Relaxed crystal structures

Hg3Ga2S6 (C2), relaxed in r2SCAN:
{"group": "C2", "cell": {"a": 12.922, "b": 5.533, "c": 7.923, "beta": 112.19}, "sites": [["Ga", "4c", 0.328, 0, 0.1599], ["Hg", "4c", 0.1504, 0.4911, 0.2975], ["Hg", "2b", 0, 0.0394, 0.5], ["S", "4c", 0.9752, 0.2479, 0.2077], ["S", "4c", 0.6663, 0.2737, 0.0563], ["S", "4c", 0.3303, 0.2258, 0.4046]]}

Hg3Ga2S6 (P21), relaxed in r2SCAN:
{"group": "P2_1", "cell": {"a": 8.076, "b": 6.45, "c": 10.342, "beta": 100.37}, "sites": [["Ga", "2a", 0.1992, -0.002, 0.8913], ["Ga", "2a", 0.0494, 0, 0.2121], ["Hg", "2a", 0.5463, 0.0188, 0.188], ["Hg", "2a", 0.4192, 0.0052, 0.5888], ["Hg", "2a", 0.8995, -0.0075, 0.5559], ["S", "2a", 0.748, 0.3709, 0.8969], ["S", "2a", 0.1962, 0.3564, 0.8929], ["S", "2a", 0.0511, 0.3578, 0.2087], ["S", "2a", 0.5588, 0.4105, 0.1778], ["S", "2a", 0.8745, 0.3952, 0.5737], ["S", "2a", 0.3909, 0.402, 0.5655]]}

Hg2Ga2S5 (C2), relaxed in r2SCAN:
{"group": "C2", "cell": {"a": 12.775, "b": 5.607, "c": 9.033, "beta": 139.01}, "sites": [["Ga", "4c", 0.3946, 0, 0.1974], ["Hg", "4c", 0.2757, 0.5502, 0.382], ["S", "4c", 0.0684, 0.2664, 0.2583], ["S", "4c", 0.6843, 0.2797, 0.0586], ["S", "2b", 0, 0.7262, 0.5]]}

Hg3Ga2S6 (C2), no spin, relaxed in r2SCAN:
{"group": "C2", "cell": {"a": 12.526, "b": 5.56, "c": 8.002, "beta": 105.11}, "sites": [["Hg", "4c", 0.3536, 0, 0.1236], ["Ga", "4c", 0.1766, 0.5661, 0.3461], ["Hg", "2b", 0, 0.0872, 0.5], ["S", "4c", 0.0335, 0.3067, 0.2472], ["S", "4c", 0.6707, 0.304, 0.1148], ["S", "4c", 0.3269, 0.3012, 0.4153]]}

Hg3Ga2S6 (Fdd2), no spin, relaxed in r2SCAN:
{"group": "Fdd2", "cell": {"a": 23.927, "b": 7.963, "c": 10.856}, "sites": [["Ga", "16b", 0.0834, 0.7636, 0.25], ["Hg", "8a", 0, 0, 0.4764], ["Hg", "16b", 0.08, 0.2313, 0.2701], ["S", "16b", 0.0756, 0.982, 0.1207], ["S", "16b", 0.9889, 0.7829, 0.8812], ["S", "16b", 0.0885, 0.5187, 0.1298]]}

Hg3Ga2S6 (P31), no spin, relaxed in r2SCAN:
{"group": "P3_1", "cell": {"a": 6.854, "c": 19.318}, "sites": [["Ga", "3a", 0.5507, 0.767, 0], ["Hg", "3a", 0.8751, 0.4267, 0.0011], ["Hg", "3a", 0.5317, 0.1536, 0.1817], ["Hg", "3a", 0.915, 0.8456, 0.1821], ["Ga", "3a", 0.2277, 0.4772, 0.1712], ["S", "3a", 0.2264, 0.1775, 0.1208], ["S", "3a", 0.5373, 0.7885, 0.1226], ["S", "3a", 0.9136, 0.4822, 0.1348], ["S", "3a", 0.5719, 0.0865, 0.3055], ["S", "3a", 0.9278, 0.8196, 0.3104], ["S", "3a", 0.2203, 0.4646, 0.2896]]}

TlGaS2 (C2/c), relaxed in r2SCAN:
{"group": "C2/c", "cell": {"a": 10.362, "b": 10.366, "c": 15.256, "beta": 99.67}, "sites": [["Tl", "8f", 0.4628, 0.188, 0.1103], ["Tl", "8f", 0.2167, 0.0626, 0.6151], ["Ga", "8f", 0.3971, 0.1898, 0.8361], ["Ga", "8f", 0.1445, 0.063, 0.3375], ["S", "4e", 0, 0.9312, 0.25], ["S", "4e", 0, 0.4426, 0.25], ["S", "8f", 0.2078, 0.4349, 0.0744], ["S", "8f", 0.256, 0.187, 0.2516], ["S", "8f", 0.4577, 0.3136, 0.5712]]}

Hg3Ga2S6 (P21), no spin, relaxed in r2SCAN:
{"group": "P2_1", "cell": {"a": 11.907, "b": 6.413, "c": 6.862, "beta": 88.99}, "sites": [["Hg", "2a", 0.8884, 0, 0.6218], ["Ga", "2a", 0.0788, -0.0024, 0.079], ["Hg", "2a", 0.2446, 0.0195, 0.6053], ["Hg", "2a", 0.4044, 0.0287, 0.0535], ["Ga", "2a", 0.5793, -0.0108, 0.5833], ["S", "2a", 0.7686, 0.3486, 0.0645], ["S", "2a", 0.9245, 0.3978, 0.6002], ["S", "2a", 0.0833, 0.355, 0.0431], ["S", "2a", 0.2672, 0.41, 0.6009], ["S", "2a", 0.4074, 0.4182, 0.098], ["S", "2a", 0.5737, 0.3569, 0.5752]]}

Hg3Ga2S6 (P21), relaxed in r2SCAN:
{"group": "P2_1", "cell": {"a": 11.907, "b": 6.412, "c": 6.861, "beta": 88.98}, "sites": [["Hg", "2a", 0.8884, 0, 0.6218], ["Ga", "2a", 0.0788, -0.0025, 0.0791], ["Hg", "2a", 0.2446, 0.0195, 0.6052], ["Hg", "2a", 0.4043, 0.0289, 0.0532], ["Ga", "2a", 0.5794, -0.0105, 0.5833], ["S", "2a", 0.7686, 0.3486, 0.0645], ["S", "2a", 0.9244, 0.3979, 0.6001], ["S", "2a", 0.0833, 0.355, 0.0431], ["S", "2a", 0.2672, 0.4102, 0.6009], ["S", "2a", 0.4074, 0.4185, 0.0981], ["S", "2a", 0.5736, 0.3572, 0.5753]]}

Hg3Ga2S6 (P21), relaxed in r2SCAN:
{"group": "P2_1", "cell": {"a": 11.674, "b": 6.457, "c": 6.985, "beta": 90.56}, "sites": [["Ga", "2a", -0.0091, -0.0127, 0.347], ["Hg", "2a", 0.1386, 0.0113, 0.8585], ["Hg", "2a", 0.3051, 0.0195, 0.3456], ["Hg", "2a", 0.5118, -0.0024, 0.8185], ["Ga", "2a", 0.6708, 0, 0.336], ["S", "2a", 0.8611, 0.3443, 0.8187], ["S", "2a", 0.0155, 0.341, 0.3551], ["S", "2a", 0.1691, 0.4, 0.8327], ["S", "2a", 0.3103, 0.4075, 0.3533], ["S", "2a", 0.4937, 0.4, 0.8198], ["S", "2a", 0.6756, 0.3557, 0.317]]}

Hg3Ga2S6 (P21), no spin, relaxed in r2SCAN:
{"group": "P2_1", "cell": {"a": 7.939, "b": 6.447, "c": 10.474, "beta": 102.96}, "sites": [["Hg", "2a", 0.5454, -0.0173, 0.6761], ["Ga", "2a", 0.8993, 0.0015, 0.0546], ["Hg", "2a", 0.3789, 0, 0.0603], ["Hg", "2a", 0.7691, 0.0265, 0.4056], ["Ga", "2a", 0.216, 0.0181, 0.3821], ["S", "2a", 0.0381, 0.3706, 0.7359], ["S", "2a", 0.5572, 0.3989, 0.6989], ["S", "2a", 0.9138, 0.3599, 0.0606], ["S", "2a", 0.3745, 0.4035, 0.0511], ["S", "2a", 0.7644, 0.4209, 0.4046], ["S", "2a", 0.1805, 0.3685, 0.3669]]}

Hg3Ga2S6 (P21), relaxed in r2SCAN:
{"group": "P2_1", "cell": {"a": 7.939, "b": 6.447, "c": 10.473, "beta": 102.96}, "sites": [["Hg", "2a", 0.5454, -0.0173, 0.6761], ["Ga", "2a", 0.8993, 0.0024, 0.0545], ["Hg", "2a", 0.3789, 0.0006, 0.0603], ["Hg", "2a", 0.7692, 0.0263, 0.4056], ["Ga", "2a", 0.2159, 0.018, 0.3821], ["S", "2a", 0.0382, 0.3709, 0.7361], ["S", "2a", 0.5572, 0.3989, 0.699], ["S", "2a", 0.9138, 0.3606, 0.0607], ["S", "2a", 0.3745, 0.4042, 0.0511], ["S", "2a", 0.7644, 0.4208, 0.4046], ["S", "2a", 0.1805, 0.3684, 0.367]]}
